Relaxed structures: R-3m Bi2Te2Se(0001) on Fd-3m Si(111)

3 cells of Bi2Te2Se(0001) on 4 of Si(111), with [1-100] along [10-1]; the film is strained by +3.0% and +3.0% in the plane and −2.8% along its normal. The learned potential PET-MAD placed the film on the substrate, for up to three pairs of terminations. DFT then relaxed up to 6 Å on each side of the interface, with the rest of the substrate held and the rest of the film rigid, and the same atoms of each slab alone.

The interface (18 Bi, 4 H, 9 Se, 64 Si and 18 Te atoms), relaxed in r2SCAN+rVV10:
113
Lattice="7.6806 0 0 -3.8403 6.6516 0 0 0 67.2" pbc="T T F"
H 0.012 0.006 6.723
H 3.852 0.006 6.723
H -1.909 3.332 6.723
H 1.932 3.332 6.723
Si 0.009 0.004 8.217
Si 3.849 0.004 8.217
Si -1.912 3.33 8.217
Si 1.929 3.33 8.217
Si 1.928 1.111 8.973
Si 5.768 1.111 8.973
Si 0.008 4.437 8.973
Si 3.848 4.437 8.973
Si 1.929 1.112 11.322
Si 5.77 1.112 11.322
Si 0.009 4.438 11.322
Si 3.85 4.438 11.322
Si 0.01 2.22 12.102
Si 3.85 2.22 12.102
Si -1.911 5.546 12.102
Si 1.93 5.546 12.102
Si 0 2.217 14.448
Si 3.84 2.217 14.448
Si -1.92 5.543 14.448
Si 1.92 5.543 14.448
Si 0 0 15.232
Si 3.84 0 15.232
Si -1.92 3.326 15.232
Si 1.92 3.326 15.232
Si 0 0 17.584
Si 3.84 0 17.584
Si -1.92 3.326 17.584
Si 1.92 3.326 17.584
Si 1.92 1.109 18.368
Si 5.76 1.109 18.368
Si 0 4.434 18.368
Si 3.84 4.434 18.368
Si 1.92 1.109 20.72
Si 5.76 1.109 20.72
Si 0 4.434 20.72
Si 3.84 4.434 20.72
Si 0 2.217 21.504
Si 3.84 2.217 21.504
Si -1.92 5.543 21.504
Si 1.92 5.543 21.504
Si 0 2.217 23.855
Si 3.84 2.217 23.855
Si -1.92 5.543 23.855
Si 1.92 5.543 23.855
Si 0 0 24.639
Si 3.84 0 24.639
Si -1.92 3.326 24.639
Si 1.92 3.326 24.639
Si 3.827 0.021 26.992
Si -1.9 3.324 26.991
Si 1.917 3.326 26.991
Si 3.826 6.633 26.991
Si 1.887 1.111 27.769
Si 5.757 1.108 27.776
Si 3.85 4.408 27.77
Si 0.012 4.46 27.77
Si 1.869 1.099 30.123
Si 5.755 1.107 30.134
Si 3.865 4.4 30.125
Si 0.007 4.476 30.126
Si 3.804 2.166 30.884
Si -0.034 2.267 30.89
Si -1.928 5.544 30.915
Si 1.972 5.54 30.884
Te 3.464 1.544 33.39
Te -0.403 2.88 33.394
Te 2.677 5.554 33.389
Bi -1.935 5.554 33.616
Bi 1.915 3.324 35.529
Bi 5.756 1.109 35.564
Se 0.633 1.097 36.941
Se 4.486 3.333 36.936
Se 0.631 5.542 36.94
Bi 3.197 1.106 38.805
Bi -0.644 3.323 38.805
Bi 3.197 5.54 38.805
Te 5.756 1.105 40.5
Te 1.915 3.323 40.5
Te -1.925 5.54 40.5
Te 0.638 1.105 43.551
Te 4.479 3.323 43.551
Te 0.638 5.54 43.551
Bi 3.199 1.105 45.245
Bi -0.641 3.322 45.245
Bi 3.199 5.539 45.245
Se 5.757 1.105 47.035
Se 1.917 3.322 47.035
Se -1.923 5.54 47.035
Bi 0.637 1.106 48.828
Bi 4.477 3.323 48.828
Bi 0.637 5.54 48.828
Te 3.196 1.105 50.522
Te -0.645 3.323 50.522
Te 3.196 5.54 50.522
Te 5.759 1.105 53.573
Te 1.918 3.323 53.573
Te -1.922 5.54 53.573
Bi 0.639 1.105 55.267
Bi 4.479 3.322 55.267
Bi 0.639 5.539 55.267
Se 3.202 1.108 57.04
Se -0.638 3.325 57.04
Se 3.202 5.542 57.04
Bi 5.761 1.107 58.837
Bi 1.921 3.324 58.837
Bi -1.919 5.542 58.837
Te 0.643 1.108 60.525
Te 4.484 3.325 60.525
Te 0.643 5.543 60.525

The strained slab of R-3m Bi2Te2Se(0001) alone (18 Bi, 9 Se and 18 Te atoms), relaxed in r2SCAN+rVV10:
45
Lattice="7.6806 0 0 -3.8403 6.6516 0 0 0 40.32" pbc="T T F"
Te 3.199 1.101 6.674
Te -0.637 3.321 6.674
Te 3.201 5.536 6.674
Bi 5.758 1.106 8.36
Bi 1.919 3.322 8.364
Bi -1.922 5.539 8.363
Se 0.643 1.103 10.154
Se 4.485 3.321 10.154
Se 0.643 5.539 10.154
Bi 3.2 1.103 11.926
Bi -0.641 3.32 11.926
Bi 3.2 5.537 11.926
Te 5.758 1.102 13.621
Te 1.918 3.32 13.621
Te -1.922 5.537 13.621
Te 0.641 1.103 16.672
Te 4.481 3.32 16.672
Te 0.641 5.537 16.672
Bi 3.202 1.102 18.366
Bi -0.638 3.319 18.366
Bi 3.202 5.536 18.366
Se 5.76 1.102 20.156
Se 1.92 3.319 20.156
Se -1.921 5.537 20.156
Bi 0.639 1.103 21.949
Bi 4.48 3.32 21.949
Bi 0.639 5.537 21.949
Te 3.198 1.102 23.643
Te -0.642 3.32 23.643
Te 3.198 5.537 23.643
Te 5.762 1.103 26.694
Te 1.921 3.32 26.694
Te -1.919 5.537 26.694
Bi 0.642 1.102 28.389
Bi 4.482 3.319 28.389
Bi 0.642 5.536 28.389
Se 3.205 1.105 30.161
Se -0.635 3.322 30.161
Se 3.205 5.539 30.161
Bi 5.764 1.104 31.958
Bi 1.924 3.321 31.958
Bi -1.917 5.539 31.958
Te 0.646 1.105 33.646
Te 4.486 3.322 33.646
Te 0.646 5.54 33.646
